Relaxed structures: P63/mmc Zr3Al3C5(0001) on I-42d MgSiAs2(100)

13 cells of Zr3Al3C5(0001) on 2 of MgSiAs2(100), with [2-750] along [010]; the film is strained by +2.2% and −2.1% in the plane and +0.1% along its normal. The learned potential PET-MAD placed the film on the substrate, for up to three pairs of terminations. DFT then relaxed up to 6 Å on each side of the interface, with the rest of the substrate held and the rest of the film rigid, and the same atoms of each slab alone.

The interface (39 Al, 64 As, 65 C, 32 Mg, 32 Si and 39 Zr atoms), relaxed in r2SCAN+rVV10:
271
Lattice="-11.8016 0 0 -5.9008 -10.6697 0 0 0 50.4" pbc="T T F"
Si -12.526 -4.29 6.693
Si -6.625 -4.29 6.693
As -15.646 -9.112 8.176
As -9.745 -9.112 8.176
As -12.595 -6.031 8.186
As -6.694 -6.031 8.186
Mg -11.393 -0.286 8.294
Mg -5.493 -0.286 8.294
As -10.845 -4.222 8.403
As -4.944 -4.222 8.403
As -7.612 -1.64 8.478
As -1.711 -1.64 8.478
Si -14.75 -10.617 9.729
Si -8.849 -10.617 9.729
Mg -11.616 -8.06 9.725
Mg -5.715 -8.06 9.725
Mg -14.696 -5.394 9.726
Mg -8.795 -5.394 9.726
Si -11.929 -2.713 9.916
Si -6.028 -2.713 9.916
As -10.355 -1.327 11.033
As -4.454 -1.327 11.033
As -13.451 -9.322 11.252
As -7.55 -9.322 11.252
As -13.145 -4.052 11.368
As -7.244 -4.052 11.368
As -10.311 -6.659 11.488
As -4.41 -6.659 11.488
Si -14.752 -8.002 12.763
Si -8.851 -8.002 12.763
Si -11.802 -5.335 12.763
Si -5.901 -5.335 12.763
Mg -8.851 -2.667 12.763
Mg -2.95 -2.667 12.763
Mg -5.901 0 12.763
Mg 0 0 12.763
As -13.277 -6.669 14.025
As -7.376 -6.669 14.025
As -16.015 -9.336 14.238
As -10.114 -9.336 14.238
As -10.539 -4.001 14.238
As -4.638 -4.001 14.238
As -7.376 -1.334 14.45
As -1.475 -1.334 14.45
Mg -11.802 -8.002 15.713
Mg -5.901 -8.002 15.713
Mg -8.851 -5.335 15.713
Mg -2.95 -5.335 15.713
Si -11.802 -2.667 15.713
Si -5.901 -2.667 15.713
Si -8.851 0 15.713
Si -2.95 0 15.713
As -10.326 -1.334 16.975
As -4.426 -1.334 16.975
As -13.49 -9.336 17.188
As -7.589 -9.336 17.188
As -13.064 -4.001 17.188
As -7.163 -4.001 17.188
As -10.326 -6.669 17.401
As -4.426 -6.669 17.401
Si -14.752 -8.002 18.663
Si -8.851 -8.002 18.663
Si -11.802 -5.335 18.663
Si -5.901 -5.335 18.663
Mg -8.851 -2.667 18.663
Mg -2.95 -2.667 18.663
Mg -5.901 0 18.663
Mg 0 0 18.663
As -13.277 -6.669 19.926
As -7.376 -6.669 19.926
As -16.015 -9.336 20.139
As -10.114 -9.336 20.139
As -10.539 -4.001 20.139
As -4.638 -4.001 20.139
As -7.376 -1.334 20.351
As -1.475 -1.334 20.351
Mg -11.802 -8.002 21.614
Mg -5.901 -8.002 21.614
Mg -8.851 -5.335 21.614
Mg -2.95 -5.335 21.614
Si -11.802 -2.667 21.614
Si -5.901 -2.667 21.614
Si -8.851 0 21.614
Si -2.95 0 21.614
As -10.326 -1.334 22.876
As -4.426 -1.334 22.876
As -13.49 -9.336 23.089
As -7.589 -9.336 23.089
As -13.064 -4.001 23.089
As -7.163 -4.001 23.089
As -10.326 -6.669 23.302
As -4.426 -6.669 23.302
Si -14.752 -8.002 24.564
Si -8.851 -8.002 24.564
Si -11.802 -5.335 24.564
Si -5.901 -5.335 24.564
Mg -8.851 -2.667 24.564
Mg -2.95 -2.667 24.564
Mg -5.901 0 24.564
Mg 0 0 24.564
As -7.355 -6.724 25.872
As -13.329 -6.636 25.864
As -10.154 -9.321 25.954
As -10.535 -3.966 26.031
As -16.03 -9.246 26.101
As -4.583 -4.065 26.054
As -7.369 -1.39 26.206
As -1.49 -1.299 26.155
Mg -11.972 -8.228 27.42
Si -3.069 -0.055 27.37
Si -8.837 -0.017 27.447
Mg -8.87 -5.357 27.515
Si -5.942 -2.795 27.5
Si -11.828 -2.584 27.467
Mg -6.004 -8.112 27.749
Mg -2.908 -5.245 27.717
As -4.598 -1.261 28.719
As -10.516 -1.033 28.727
As -13.248 -9.846 29.035
As -10.707 -6.606 28.965
As -6.948 -4.317 28.968
As -12.962 -3.825 29.037
As -7.8 -9.614 29.125
Mg -8.479 -2.38 29.603
As -4.245 -6.952 29.708
Mg -2.24 -1.615 29.936
Si -9.604 -8.272 29.976
Si -14.475 -8.499 30.542
Al -11.43 -6.711 31.384
Al -6.057 -5.004 31.46
Al -12.258 -3.512 31.535
Al -10.063 -0.965 31.494
Al -10.428 -10.273 31.754
Al -5.089 -8.399 31.808
C -10.014 -8.248 31.776
C -13.302 -7.465 31.793
C -4.639 -6.442 31.755
Al -14.536 -5.858 31.754
Al -9.149 -4.35 31.783
C -8.674 -2.378 31.826
C -15.365 -9.677 31.852
Al -6.767 -1.883 31.873
C -11.845 -1.589 31.919
Al -1.312 -0.141 31.918
Al -8.079 -7.541 32.023
C -7.781 -5.677 32.005
C -10.973 -4.91 31.979
C -2.281 -4.04 32.013
Al -3.7 -2.756 31.983
C -3.116 -0.877 31.97
C -6.839 -8.966 32.097
C -5.503 -3.272 32.065
C -6.302 -0.059 32.137
Al -13.454 -9.388 32.465
Al -15.532 -9.807 33.932
Al -10.045 -8.19 33.894
Al -13.177 -7.254 33.903
Al -4.579 -6.482 33.873
Al -7.713 -5.63 33.939
Al -10.937 -4.894 33.91
Al -14.037 -4.056 33.949
Al -8.678 -2.384 33.868
Al -11.799 -1.637 33.888
Al -6.812 -8.986 34.019
Al -5.488 -3.304 33.983
Al -3.154 -0.803 33.956
Al -6.233 -0.113 34.055
C -13.611 -9.264 34.595
C -4.988 -8.4 34.74
C -8.218 -7.609 34.7
C -11.367 -6.823 34.727
C -14.553 -5.981 34.707
C -10.001 -1.034 34.738
C -10.4 -10.081 34.784
C -5.902 -5.184 34.802
C -9.101 -4.308 34.761
C -12.259 -3.523 34.824
C -3.639 -2.707 34.791
C -6.841 -1.921 34.816
C -1.357 -0.247 34.788
Zr -17.276 -10.399 36.244
Zr -8.648 -9.564 36.242
Zr -11.817 -8.736 36.227
Zr -15.01 -7.904 36.229
Zr -6.375 -7.077 36.227
Zr -9.559 -6.269 36.212
Zr -12.725 -5.442 36.238
Zr -4.101 -4.63 36.232
Zr -7.296 -3.803 36.233
Zr -10.465 -3 36.213
Zr -1.824 -2.174 36.229
Zr -8.199 -0.554 36.232
Zr -4.997 -1.382 36.268
C -12.268 -10.643 37.517
C -15.445 -9.823 37.517
C -6.821 -9.002 37.517
C -9.998 -8.181 37.517
C -13.175 -7.361 37.517
C -4.551 -6.54 37.517
C -7.728 -5.719 37.517
C -10.906 -4.898 37.517
C -2.282 -4.078 37.517
C -5.459 -3.257 37.517
C -8.636 -2.436 37.517
C -11.814 -1.615 37.517
C -3.189 -0.794 37.517
Zr -10.448 -10.093 38.904
Zr -13.626 -9.272 38.904
Zr -5.001 -8.451 38.904
Zr -8.179 -7.631 38.904
Zr -11.356 -6.81 38.904
Zr -14.534 -5.989 38.904
Zr -5.909 -5.168 38.904
Zr -9.087 -4.348 38.904
Zr -12.264 -3.527 38.904
Zr -3.64 -2.706 38.904
Zr -6.817 -1.885 38.904
Zr -9.994 -1.065 38.904
Zr -1.37 -0.244 38.904
C -17.252 -10.364 40.305
C -8.628 -9.543 40.305
C -11.805 -8.722 40.305
C -14.982 -7.902 40.305
C -6.358 -7.081 40.305
C -9.536 -6.26 40.305
C -12.713 -5.439 40.305
C -4.089 -4.619 40.305
C -7.266 -3.798 40.305
C -10.443 -2.977 40.305
C -1.819 -2.156 40.305
C -4.997 -1.336 40.305
C -8.174 -0.515 40.305
Zr -12.246 -10.623 41.511
Zr -15.423 -9.803 41.511
Zr -6.799 -8.982 41.511
Zr -9.976 -8.161 41.511
Zr -13.154 -7.34 41.511
Zr -4.53 -6.519 41.511
Zr -7.707 -5.699 41.511
Zr -10.884 -4.878 41.511
Zr -2.26 -4.057 41.511
Zr -5.438 -3.237 41.511
Zr -8.615 -2.416 41.511
Zr -11.792 -1.595 41.511
Zr -3.168 -0.774 41.511
C -10.465 -10.109 43.297
C -13.642 -9.289 43.297
C -5.018 -8.468 43.297
C -8.195 -7.647 43.297
C -11.373 -6.826 43.297
C -14.55 -6.006 43.297
C -5.926 -5.185 43.297
C -9.103 -4.364 43.297
C -12.281 -3.543 43.297
C -3.656 -2.723 43.297
C -6.834 -1.902 43.297
C -10.011 -1.081 43.297
C -1.387 -0.26 43.297
Al -17.258 -10.367 43.733
Al -8.634 -9.547 43.733
Al -11.811 -8.726 43.733
Al -14.989 -7.905 43.733
Al -6.364 -7.084 43.733
Al -9.542 -6.264 43.733
Al -12.719 -5.443 43.733
Al -4.095 -4.622 43.733
Al -7.272 -3.801 43.733
Al -10.45 -2.981 43.733
Al -1.825 -2.16 43.733
Al -5.003 -1.339 43.733
Al -8.18 -0.518 43.733

The strained slab of P63/mmc Zr3Al3C5(0001) alone (39 Al, 65 C and 39 Zr atoms), relaxed in r2SCAN+rVV10:
143
Lattice="-11.8016 0 0 -5.9008 -10.6697 0 0 0 25.6" pbc="T T F"
Al -10.445 -10.055 6.807
Al -13.623 -9.234 6.807
Al -4.999 -8.414 6.807
Al -8.176 -7.593 6.807
Al -11.353 -6.772 6.807
Al -14.531 -5.952 6.807
Al -5.906 -5.131 6.807
Al -9.084 -4.31 6.807
Al -12.261 -3.489 6.807
Al -3.637 -2.669 6.807
Al -6.815 -1.847 6.807
Al -9.992 -1.027 6.807
Al -1.367 -0.206 6.807
C -12.288 -10.635 7.003
C -15.466 -9.815 7.003
C -6.842 -8.994 7.003
C -10.019 -8.173 7.003
C -13.196 -7.352 7.003
C -4.572 -6.532 7.003
C -7.749 -5.711 7.003
C -10.927 -4.89 7.003
C -2.302 -4.069 7.003
C -5.48 -3.248 7.003
C -8.657 -2.428 7.003
C -11.835 -1.607 7.003
C -3.21 -0.786 7.003
Al -12.276 -10.622 8.973
Al -15.454 -9.802 8.973
Al -6.83 -8.981 8.973
Al -10.007 -8.16 8.973
Al -13.184 -7.339 8.973
Al -4.56 -6.519 8.973
Al -7.737 -5.698 8.973
Al -10.915 -4.877 8.973
Al -2.29 -4.056 8.973
Al -5.468 -3.236 8.973
Al -8.645 -2.415 8.973
Al -11.822 -1.594 8.973
Al -3.198 -0.773 8.973
C -10.461 -10.078 9.85
C -13.638 -9.258 9.85
C -5.014 -8.437 9.85
C -8.192 -7.616 9.85
C -11.369 -6.795 9.85
C -14.546 -5.975 9.85
C -5.922 -5.154 9.85
C -9.099 -4.333 9.85
C -12.277 -3.512 9.85
C -3.653 -2.692 9.85
C -6.83 -1.871 9.85
C -10.007 -1.05 9.85
C -1.383 -0.229 9.85
Zr -17.279 -10.373 11.278
Zr -8.655 -9.552 11.278
Zr -11.832 -8.731 11.278
Zr -15.009 -7.91 11.278
Zr -6.385 -7.09 11.278
Zr -9.562 -6.269 11.278
Zr -12.74 -5.448 11.278
Zr -4.116 -4.627 11.278
Zr -7.293 -3.807 11.278
Zr -10.47 -2.986 11.278
Zr -1.846 -2.165 11.278
Zr -5.023 -1.344 11.278
Zr -8.201 -0.524 11.278
C -12.278 -10.633 12.585
C -15.455 -9.812 12.585
C -6.831 -8.991 12.585
C -10.008 -8.171 12.585
C -13.186 -7.35 12.585
C -4.561 -6.529 12.585
C -7.739 -5.708 12.585
C -10.916 -4.888 12.585
C -2.292 -4.067 12.585
C -5.469 -3.246 12.585
C -8.646 -2.425 12.585
C -11.824 -1.605 12.585
C -3.2 -0.784 12.585
Zr -10.459 -10.082 13.973
Zr -13.636 -9.262 13.973
Zr -5.012 -8.441 13.973
Zr -8.189 -7.62 13.973
Zr -11.366 -6.799 13.973
Zr -14.544 -5.979 13.973
Zr -5.92 -5.158 13.973
Zr -9.097 -4.337 13.973
Zr -12.274 -3.516 13.973
Zr -3.65 -2.696 13.973
Zr -6.827 -1.875 13.973
Zr -10.005 -1.054 13.973
Zr -1.38 -0.233 13.973
C -17.262 -10.353 15.374
C -8.638 -9.533 15.374
C -11.815 -8.712 15.374
C -14.993 -7.891 15.374
C -6.369 -7.07 15.374
C -9.546 -6.25 15.374
C -12.723 -5.429 15.374
C -4.099 -4.608 15.374
C -7.276 -3.787 15.374
C -10.454 -2.967 15.374
C -1.829 -2.146 15.374
C -5.007 -1.325 15.374
C -8.184 -0.504 15.374
Zr -12.256 -10.613 16.58
Zr -15.434 -9.792 16.58
Zr -6.809 -8.971 16.58
Zr -9.987 -8.15 16.58
Zr -13.164 -7.33 16.58
Zr -4.54 -6.509 16.58
Zr -7.717 -5.688 16.58
Zr -10.895 -4.867 16.58
Zr -2.27 -4.047 16.58
Zr -5.448 -3.226 16.58
Zr -8.625 -2.405 16.58
Zr -11.803 -1.585 16.58
Zr -3.178 -0.764 16.58
C -10.475 -10.099 18.365
C -13.653 -9.278 18.365
C -5.028 -8.457 18.365
C -8.206 -7.637 18.365
C -11.383 -6.816 18.365
C -14.56 -5.995 18.365
C -5.936 -5.174 18.365
C -9.114 -4.354 18.365
C -12.291 -3.533 18.365
C -3.667 -2.712 18.365
C -6.844 -1.891 18.365
C -10.021 -1.071 18.365
C -1.397 -0.25 18.365
Al -17.268 -10.357 18.802
Al -8.644 -9.536 18.802
Al -11.822 -8.715 18.802
Al -14.999 -7.895 18.802
Al -6.375 -7.074 18.802
Al -9.552 -6.253 18.802
Al -12.729 -5.432 18.802
Al -4.105 -4.612 18.802
Al -7.282 -3.791 18.802
Al -10.46 -2.97 18.802
Al -1.836 -2.149 18.802
Al -5.013 -1.329 18.802
Al -8.19 -0.508 18.802
